Relaxed crystal structures

Zr2CI2 (P-3m1), relaxed in r2SCAN:
{"group": "P-3m1", "cell": {"a": 3.636, "c": 10.382}, "sites": [["C", "1a", 0, 0, 0], ["Zr", "2d", "1/3", "2/3", 0.1103], ["I", "2d", "2/3", "1/3", 0.3153]]}

Zr3C2Cl2 (R-3m), relaxed in r2SCAN:
{"group": "R-3m", "cell": {"a": 3.415, "c": 35.892}, "sites": [["Zr", "3a", 0, 0, 0], ["Zr", "6c", 0, 0, 0.2633], ["C", "6c", 0, 0, 0.3725], ["Cl", "6c", 0, 0, 0.1204]]}

Zr4C3Cl2 (P-3m1), relaxed in r2SCAN:
{"group": "P-3m1", "cell": {"a": 3.402, "c": 14.669}, "sites": [["C", "1a", 0, 0, 0], ["Zr", "2d", "1/3", "2/3", 0.0874], ["C", "2d", "2/3", "1/3", 0.1886], ["Zr", "2c", 0, 0, 0.2628], ["Cl", "2d", "1/3", "2/3", 0.3866]]}

Zr5C4Cl2 (P-3m1), relaxed in r2SCAN:
{"group": "P-3m1", "cell": {"a": 3.384, "c": 17.417}, "sites": [["Zr", "1a", 0, 0, 0], ["C", "2d", "1/3", "2/3", 0.0778], ["Zr", "2d", "2/3", "1/3", 0.151], ["C", "2c", 0, 0, 0.2364], ["Zr", "2d", "1/3", "2/3", 0.3003], ["Cl", "2d", "2/3", "1/3", 0.4048]]}

Zr4C3Br2 (P-3m1), relaxed in r2SCAN:
{"group": "P-3m1", "cell": {"a": 3.435, "c": 15.206}, "sites": [["C", "1a", 0, 0, 0], ["Zr", "2d", "1/3", "2/3", 0.0837], ["C", "2d", "2/3", "1/3", 0.1812], ["Zr", "2c", 0, 0, 0.2519], ["Br", "2d", "1/3", "2/3", 0.3823]]}

Zr3C2Cl2 (P-3m1), relaxed in r2SCAN:
{"group": "P-3m1", "cell": {"a": 3.414, "c": 23.95}, "sites": [["C", "1a", 0, 0, 0], ["Zr", "2d", "1/3", "2/3", 0.0534], ["C", "2d", "2/3", "1/3", 0.1153], ["Zr", "2c", 0, 0, 0.1606], ["Cl", "2d", "1/3", "2/3", 0.2361], ["Cl", "2d", "2/3", "1/3", 0.3749], ["Zr", "2d", "1/3", "2/3", 0.45], ["C", "1b", 0, 0, 0.5]]}

Zr3C2Cl2 (P-3m1), relaxed in PBEsol:
{"group": "P-3m1", "cell": {"a": 3.378, "c": 24.219}, "sites": [["C", "1a", 0, 0, 0], ["Zr", "2d", "1/3", "2/3", 0.0525], ["C", "2d", "2/3", "1/3", 0.1123], ["Zr", "2c", 0, 0, 0.1577], ["Cl", "2d", "1/3", "2/3", 0.2317], ["Cl", "2d", "2/3", "1/3", 0.3771], ["Zr", "2d", "1/3", "2/3", 0.4505], ["C", "1b", 0, 0, 0.5]]}

Zr3C2Cl2 (P63/mmc), relaxed in r2SCAN:
{"group": "P6_3/mmc", "cell": {"a": 3.415, "c": 23.94}, "sites": [["Zr", "2c", "1/3", "2/3", 0.25], ["C", "4e", 0, 0, 0.3102], ["Zr", "4f", "2/3", "1/3", 0.3551], ["Cl", "4f", "1/3", "2/3", 0.4305]]}

Zr3C2Br2 (P-3m1), relaxed in r2SCAN:
{"group": "P-3m1", "cell": {"a": 3.458, "c": 24.961}, "sites": [["C", "1a", 0, 0, 0], ["Zr", "2d", "1/3", "2/3", 0.0507], ["C", "2d", "2/3", "1/3", 0.1102], ["Zr", "2c", 0, 0, 0.153], ["Br", "2d", "1/3", "2/3", 0.232], ["Br", "2d", "2/3", "1/3", 0.374], ["Zr", "2d", "1/3", "2/3", 0.4525], ["C", "1b", 0, 0, 0.5]]}

Zr3C2Cl2 (P63mc), relaxed in r2SCAN:
{"group": "P6_3mc", "cell": {"a": 3.415, "c": 23.917}, "sites": [["Zr", "2b", "1/3", "2/3", 0], ["C", "2a", 0, 0, 0.0588], ["Zr", "2b", "2/3", "1/3", 0.1051], ["Cl", "2b", "1/3", "2/3", 0.1807], ["C", "2b", "2/3", "1/3", 0.9412], ["Zr", "2a", 0, 0, 0.8949], ["Cl", "2b", "1/3", "2/3", 0.8193]]}

Zr3C2Cl2 (P3m1), relaxed in r2SCAN:
{"group": "P3m1", "cell": {"a": 3.392, "c": 12.083}, "sites": [["Zr", "1a", 0, 0, 0], ["C", "1b", "1/3", "2/3", 0.1118], ["Zr", "1c", "2/3", "1/3", 0.2109], ["Cl", "1b", "1/3", "2/3", 0.3636], ["C", "1c", "2/3", "1/3", 0.8811], ["Zr", "1b", "1/3", "2/3", 0.7888], ["Cl", "1a", 0, 0, 0.6393]]}
